Relaxed structures from a DFT study of the aqueous cleavage of the Si-H bond of Si(OH)-H on an edge of a ten-atom cage cut from silicon and capped with H, as on a (100) face (a cluster model of silicon) by F⁻; 3 further explicit waters

They can include metastable forms and fragments. Learned potentials proposed many of the starting structures.

The reactants' complex (1 F, 22 H, 4 O and 10 Si atoms, charge -1, singlet), relaxed in B3LYP-D4 in a continuum of water:
37
pbc="F F F"
O -1.791 -1.726 1.609
Si -0.834 -0.39 1.812
H -1.053 0.126 3.196
Si -1.338 1.348 0.31
Si -0.147 3.25 1.007
Si 2.16 2.825 0.958
Si 2.784 2.309 -1.244
Si 1.61 0.411 -1.968
Si -0.696 0.835 -1.889
Si 2.111 -1.397 -0.56
Si 1.459 -0.899 1.639
Si 2.659 0.996 2.34
F -3.209 -1.944 -0.419
O -0.588 -4.175 0.85
O -1.481 -3.392 -1.721
O -4.629 -0.066 -1.541
H -2.392 -1.788 0.784
H -2.799 1.653 0.351
H -0.458 4.399 0.11
H -0.563 3.628 2.387
H 2.904 4.031 1.426
H 4.25 2.054 -1.309
H 2.483 3.463 -2.138
H 2.01 0.082 -3.368
H -1.023 1.985 -2.779
H -1.43 -0.354 -2.395
H 3.578 -1.66 -0.593
H 1.422 -2.619 -1.055
H 1.798 -2.045 2.535
H 4.123 0.721 2.288
H 2.312 1.323 3.752
H -0.804 -4.016 -0.096
H -0.959 -3.377 1.282
H -0.832 -2.782 -2.102
H -2.158 -2.804 -1.283
H -4.412 0.757 -1.079
H -4.07 -0.76 -1.096

The products' complex (1 F, 22 H, 4 O and 10 Si atoms, charge -1, singlet), relaxed in B3LYP-D4 in a continuum of water:
37
pbc="F F F"
O -0.2 -0.521 2.467
Si 0.895 -0.16 1.375
H 2.013 -3.554 3.192
Si 0.691 2.054 0.558
Si 2.426 2.559 -0.938
Si 2.405 1.045 -2.731
Si 0.346 1.209 -3.847
Si -1.404 0.698 -2.368
Si -1.351 2.224 -0.586
Si -1.109 -1.493 -1.579
Si 0.936 -1.676 -0.444
Si 2.67 -1.146 -1.932
F 2.421 -0.231 2.021
O -2.018 1.14 3.399
O -3.611 -1.136 3.891
O -1.749 -2.65 2.408
H -1.128 -1.858 2.39
H 0.702 3.037 1.682
H 2.281 3.945 -1.466
H 3.74 2.482 -0.239
H 3.511 1.372 -3.679
H 0.169 2.589 -4.381
H 0.322 0.27 -5.004
H -2.709 0.804 -3.085
H -1.546 3.602 -1.119
H -2.48 1.944 0.347
H -1.161 -2.436 -2.732
H -2.228 -1.85 -0.661
H 1.103 -3.082 0.031
H 3.986 -1.266 -1.243
H 2.682 -2.089 -3.085
H -2.39 1.603 2.634
H -1.298 0.55 3.016
H -3.147 -0.277 3.775
H -3.04 -1.759 3.388
H -2.078 -2.728 1.5
H 1.349 -3.213 3.044

An intermediate (1 F, 22 H, 4 O and 10 Si atoms, charge -1, singlet), relaxed in B3LYP-D4 in a continuum of water:
37
pbc="F F F"
O 1.038 2.261 1.629
Si -0.513 2.035 0.997
H -1.192 3.142 0.253
Si 0.348 1.455 -1.364
Si 1.548 -0.456 -2.03
Si 0.356 -2.318 -1.259
Si -1.613 -2.476 -2.525
Si -2.832 -0.482 -2.319
Si -1.484 1.366 -2.842
Si -3.453 -0.304 -0.068
Si -1.569 -0.053 1.316
Si -0.176 -1.919 0.991
F -1.177 2.639 2.495
O 3.448 1.388 0.669
O 1.491 0.914 3.96
O 3.569 -0.41 2.755
H 1.266 1.451 3.158
H 1.159 2.6 -1.924
H 2.917 -0.508 -1.427
H 1.763 -0.586 -3.504
H 1.131 -3.59 -1.379
H -2.445 -3.628 -2.071
H -1.262 -2.726 -3.953
H -4.05 -0.552 -3.182
H -2.344 2.582 -2.708
H -1.111 1.29 -4.287
H -4.214 -1.522 0.338
H -4.372 0.857 0.119
H -2.09 -0.198 2.715
H 1.091 -1.752 1.761
H -0.857 -3.12 1.557
H 3.491 0.891 -0.162
H 1.821 1.95 1.117
H 2.808 -0.017 3.253
H 0.715 0.354 4.112
H 3.237 -1.263 2.435
H 3.557 0.703 1.375

A reactant or product on its own (16 H, 1 O and 10 Si atoms, singlet), relaxed in B3LYP-D4 in a continuum of water:
27
pbc="F F F"
O -1.976 -3.058 0.695
Si -0.884 -2.355 -0.363
Si 1.015 -1.841 0.912
Si 2.613 -0.806 -0.463
Si 1.733 1.164 -1.385
Si 1.101 2.618 0.346
Si -0.516 1.591 1.704
Si 0.389 -0.368 2.629
Si -2.395 1.059 0.401
Si -1.772 -0.402 -1.326
Si -0.151 0.63 -2.676
H -2.85 -3.3 0.35
H -0.534 -3.32 -1.445
H 1.585 -3.091 1.494
H 3.022 -1.736 -1.552
H 3.824 -0.49 0.345
H 2.763 1.818 -2.243
H 0.55 3.876 -0.231
H 2.293 2.974 1.164
H -0.912 2.523 2.8
H 1.577 -0.027 3.46
H -0.615 -1.022 3.514
H -2.979 2.306 -0.166
H -3.434 0.418 1.254
H -2.968 -0.747 -2.151
H -0.719 1.867 -3.28
H 0.24 -0.282 -3.787

A reactant or product on its own (1 F, 15 H, 1 O and 10 Si atoms, singlet), relaxed in B3LYP-D4 in a continuum of water:
27
pbc="F F F"
O 1.305 3.374 -0.833
Si 0.378 2.084 -1.282
F -0.307 2.451 -2.728
Si 1.627 0.115 -1.586
Si 2.592 -0.42 0.487
Si 0.909 -0.69 2.102
Si -0.546 -2.404 1.425
Si -1.532 -1.852 -0.633
Si 0.149 -1.584 -2.251
Si -2.754 0.138 -0.391
Si -1.33 1.868 0.309
Si -0.308 1.303 2.346
H 2.168 3.522 -1.252
H 2.679 0.344 -2.618
H 3.526 0.664 0.897
H 3.372 -1.682 0.364
H 1.534 -1.048 3.409
H 0.208 -3.681 1.294
H -1.606 -2.597 2.453
H -2.453 -2.946 -1.059
H -0.456 -1.234 -3.565
H 0.896 -2.862 -2.41
H -3.392 0.508 -1.685
H -3.831 -0.058 0.618
H -2.07 3.157 0.424
H -1.351 1.124 3.393
H 0.595 2.406 2.774
